Relaxed point defects in Cu2CdSiTe4 (I-42m)

Each is one defect in a periodic cell, named by the atoms that it adds and removes. Nearby atoms may have rearranged, and its site needn't be the most stable one. Unless it was free, the lattice is the bulk crystal's, which may come from another functional.

Si in place of one Cd atom (Cd5Cu12Si7Te24, charge +2), relaxed in r2SCAN:
48
Lattice="3.0737 -9.2211 -5.9275 3.0737 9.2211 -5.9275 9.2211 -3.0737 5.9275" pbc="T T T"
Cu 6.141 -3.038 -8.905
Cu 9.168 0.023 -8.904
Cu 6.151 3.016 -8.915
Te 7.489 -4.794 -7.557
Te 10.846 -1.436 -7.566
Te 4.732 -1.425 -7.494
Te 7.544 1.414 -7.465
Te 4.74 4.706 -7.543
Si 6.105 -6.157 -5.87
Cd 9.165 -3.098 -5.948
Si 6.119 -0.01 -5.887
Cd 9.231 3.072 -5.888
Te 13.804 -1.539 -4.426
Te 4.614 7.681 -4.422
Te 7.563 -7.564 -4.344
Te 4.718 -4.73 -4.312
Te 10.872 -4.715 -4.325
Te 7.562 -1.411 -4.322
Te 4.724 1.43 -4.294
Te 10.954 1.365 -4.306
Te 7.516 4.799 -4.303
Cu 9.213 -6.138 -2.967
Cu 6.168 -3.077 -2.96
Cu 12.334 -3.09 -2.97
Cu 3.039 -0.006 -2.96
Cu 9.229 -0.002 -2.972
Cu 6.163 3.08 -2.951
Te 10.634 -7.819 -1.639
Te 7.801 -4.503 -1.588
Te 10.662 -1.659 -1.628
Te 4.508 -1.64 -1.628
Te 7.899 1.736 -1.63
Te 1.545 1.532 -1.534
Te 10.752 4.592 -1.518
Si 9.217 -9.226 -0.079
Si 3.088 -3.05 -0.072
Cd 12.282 -6.168 -0.007
Si 9.249 -3.083 -0.035
Cd 6.18 0.049 -0.043
Cd 12.292 -0.017 0.004
Si 9.236 3.086 0.08
Te 7.824 -1.654 1.527
Te 10.637 -4.493 1.569
Te 10.646 1.642 1.635
Cu 9.249 -6.116 2.995
Cu 6.202 -3.053 2.955
Cu 9.213 -0.058 2.979
Si 9.213 -3.074 5.916

Si in place of one Cd atom (Cd5Cu12Si7Te24, charge +1, atomic moments summing to 0.6 μB), relaxed in r2SCAN:
48
Lattice="3.0737 -9.2211 -5.9275 3.0737 9.2211 -5.9275 9.2211 -3.0737 5.9275" pbc="T T T"
Si 6.15 0.009 -11.76
Cu 6.153 -3.059 -8.904
Cu 9.189 -0.014 -8.921
Cu 6.122 3.031 -8.932
Te 7.506 -4.791 -7.546
Te 4.74 -1.415 -7.526
Te 10.859 -1.418 -7.545
Te 7.545 1.405 -7.524
Te 4.749 4.708 -7.528
Cd 9.179 -3.089 -5.952
Si 6.104 -6.171 -5.896
Si 6.135 0 -5.917
Cd 3.075 3.06 -5.92
Cd 9.219 3.07 -5.919
Te 13.688 -1.433 -4.423
Te 4.721 7.552 -4.415
Te 7.557 -7.567 -4.342
Te 4.719 -4.735 -4.326
Te 10.875 -4.718 -4.338
Te 7.561 -1.408 -4.335
Te 4.735 1.417 -4.307
Te 10.891 1.433 -4.308
Te 7.581 4.745 -4.303
Cu 9.217 -6.143 -2.978
Cu 6.16 -3.076 -2.969
Cu 12.313 -3.077 -2.974
Cu 3.049 -0.007 -2.959
Cu 9.223 0.003 -2.971
Cu 6.162 3.077 -2.956
Te 10.619 -7.81 -1.621
Te 7.807 -4.496 -1.607
Te 4.503 -1.66 -1.615
Te 10.649 -1.655 -1.615
Te 1.556 1.554 -1.551
Te 7.872 1.717 -1.611
Te 10.757 4.591 -1.512
Si 9.171 -9.178 -0.036
Cd 12.292 -6.157 -0.022
Si 3.127 -3.106 -0.03
Si 9.237 -3.081 -0.029
Cd 6.168 0.031 -0.034
Si 9.249 3.098 0.05
Te 7.82 -1.66 1.549
Te 10.638 -4.489 1.573
Te 10.64 1.648 1.625
Cu 9.251 -6.118 2.997
Cu 6.199 -3.056 2.979
Cu 9.205 -0.036 2.977
